Relaxed surfaces of CV7Sc7ZrO32 (Cm)

Miller indices refer to the conventional cell with roughly a = 13.5 Å, b = 13.5 Å, c = 9.3 Å, beta = 139.1°. A slab's termination, or an adsorbate's site, needn't be the most stable one. Unless it was free, the lattice is the bulk crystal's, which may come from another functional.

A (20-1) slab (2 C, 64 O, 14 Sc, 14 V and 2 Zr atoms), relaxed in r2SCAN with the first 40 atoms held:
96
Lattice="9.1027 0 0 -0.9584 9.0521 0 0 0 27.7784" pbc="T T F"
Zr 5.237 5.82 12.078
V 7.3 8.114 12.149
V 4.728 0.23 12.172
O 3.033 0.277 12.195
O 8.013 0.748 12.179
Sc 1.151 1.279 12.232
Sc 6.769 2.477 12.199
O -0.044 3.045 12.195
V -0.269 4.726 12.172
O 7.123 4.788 12.173
Sc 1.751 6.993 12.199
O 4.012 7.588 12.173
O -0.1 8.047 12.179
V 3.187 3.542 12.26
O 4.906 3.522 12.28
O 2.986 5.249 12.28
O 6.558 7.289 13.43
O 5.505 1.048 13.455
O 2.408 2.677 13.516
O 0.462 5.585 13.455
O 7.123 2.847 14.262
O 5.014 5.573 14.302
O 2.081 7.383 14.262
O 0.727 0.808 14.41
C 8.121 9.027 15.061
O 7.853 0.234 15.352
O -0.594 7.834 15.352
O 3.568 0.827 15.523
Sc 5.891 1.441 15.516
O 0.447 3.636 15.523
Sc 0.813 6.01 15.516
O 4.67 3.133 15.598
V 7.867 3.699 15.553
V 4.307 4.787 15.629
O 2.624 4.974 15.598
O 7.658 5.396 15.568
Sc 6.347 7.055 15.584
V 2.85 8.213 15.553
O 4.56 8.183 15.568
Sc 2.003 2.226 15.676
O 6.921 2.727 7.547
O 1.983 7.17 7.547
O 1.008 1.12 7.621
O 4.656 5.175 7.703
C 3.873 4.305 8.154
O 4.214 3.068 8.391
O 2.607 4.513 8.391
O 7.507 5.328 8.573
O 4.508 8.026 8.573
O 3.559 0.717 8.729
O 0.338 3.615 8.729
V 7.718 3.621 8.706
V 2.788 8.056 8.706
V 0.196 0.218 8.783
O 7.604 0.418 8.755
Sc 5.813 1.428 8.83
Sc 0.808 5.931 8.83
O -0.384 7.606 8.755
Sc 2.135 2.373 8.862
Sc 5.805 6.452 8.933
O 6.966 2.889 10.097
O 2.14 7.232 10.097
O 0.909 1.01 10.173
O 4.886 5.43 10.26
O 5.439 1.031 10.866
O 2.526 2.808 10.907
O 0.453 5.517 10.866
O 6.555 7.286 10.851
O 7.191 2.838 16.862
O 5.095 5.663 16.898
O 2.066 7.45 16.862
O 1.016 1.129 16.977
O 5.572 1.081 17.633
O 2.645 2.94 17.644
O 0.489 5.655 17.633
O 6.708 7.456 17.667
Zr 1.262 1.403 18.818
Sc 6.823 2.536 18.863
Sc 5.37 5.968 18.882
Sc 1.804 7.053 18.863
V 4.865 0.326 19.013
V 3.301 3.669 19.05
V -0.188 4.873 19.013
O 3.127 0.334 19.063
O 0.003 3.145 19.063
O 5.036 3.662 19.102
O 7.19 4.871 19.065
O 3.112 5.394 19.102
O 4.087 7.663 19.065
V 7.36 8.181 19.066
O 8.165 0.868 19.151
O 0.004 8.211 19.151
O 5.654 1.204 20.178
O 2.495 2.773 20.2
O 0.602 5.75 20.178
O 6.565 7.297 20.216

A (010) slab (2 C, 64 O, 14 Sc, 14 V and 2 Zr atoms), relaxed in r2SCAN with the first 40 atoms held:
96
Lattice="8.981 0 0 -0.968 9.1685 0 0 0 27.8403" pbc="T T F"
O 2.786 0.073 12.211
Sc 0.911 1.107 12.227
O -0.309 7.922 12.201
V 3.504 9.155 12.237
O 7.718 0.525 12.252
Sc 6.501 2.268 12.268
O -0.278 2.878 12.252
O 4.666 3.338 12.318
V 2.971 3.408 12.25
V 8.479 4.571 12.282
O 6.793 4.657 12.308
O 2.744 5.109 12.267
Sc 4.917 5.691 12.292
Sc 1.526 6.852 12.251
O 3.728 7.462 12.268
V 6.978 7.992 12.269
O 2.239 2.616 13.544
O 5.195 0.813 13.55
O 0.239 5.383 13.573
O 6.251 7.138 13.559
O 0.682 0.721 14.267
O 1.81 7.207 14.333
O 6.871 2.568 14.352
O 4.522 5.487 14.557
O 7.343 0.035 15.643
O 3.19 0.548 15.643
Zr 5.449 1.248 15.643
Sc 2.359 2.521 15.643
O 4.314 2.778 15.643
V 7.603 3.436 15.643
O 0.334 3.486 15.643
O 2.661 4.79 15.643
O 7.241 5.079 15.643
C 3.889 5.206 15.643
Sc 0.604 5.746 15.643
Sc 6.028 6.859 15.643
O -0.711 7.406 15.643
V 2.505 8.047 15.643
O 4.199 8.04 15.643
V -0.911 9.126 15.643
O 1.945 7.111 7.626
O 6.762 2.344 7.662
O 4.763 5.72 7.676
O 0.553 1.092 7.934
O 8.154 6.663 8.412
O 2.459 4.468 8.592
O 3.247 0.545 8.688
O 0.132 3.735 8.743
O 4.419 8.219 8.713
O 4.32 2.818 8.771
V 7.409 3.348 8.839
V 4.222 4.611 8.799
V 2.678 8.074 8.775
Sc 5.623 1.181 8.945
Sc 2.038 2.339 8.921
Zr 0.788 5.807 8.934
Sc 6.239 6.902 8.871
O 6.898 9.112 8.937
C -0.005 0.59 8.962
O 6.523 4.748 9.019
O 0.619 0.857 10.088
O 1.923 7.24 10.139
O 6.923 2.407 10.209
O 4.435 5.373 10.297
O 5.179 0.809 10.947
O 2.248 2.599 10.936
O 0.259 5.433 10.984
O 6.273 7.141 10.967
O 4.523 5.487 16.729
O 6.871 2.551 16.928
O 1.805 7.193 16.941
O 0.712 0.771 16.976
O 5.192 0.79 17.737
O 0.292 5.333 17.723
O 6.21 7.194 17.708
O 2.255 2.678 17.757
Sc 4.968 5.802 18.848
Sc 0.985 1.272 18.922
Sc 6.492 2.173 18.947
Sc 1.494 6.769 18.955
V 4.454 0.03 19.128
O 4.729 3.343 19.118
V 3.011 3.418 19.123
V -0.486 4.615 19.097
O 6.794 4.753 19.06
O 3.645 7.472 19.143
O -0.322 7.804 19.136
V 6.964 7.953 19.095
O 2.744 0.102 19.183
O 7.818 0.526 19.166
O 8.595 2.87 19.196
O 2.872 5.157 19.172
O 6.121 7.101 20.239
O 5.288 0.883 20.279
O 2.197 2.568 20.286
O 0.33 5.452 20.274
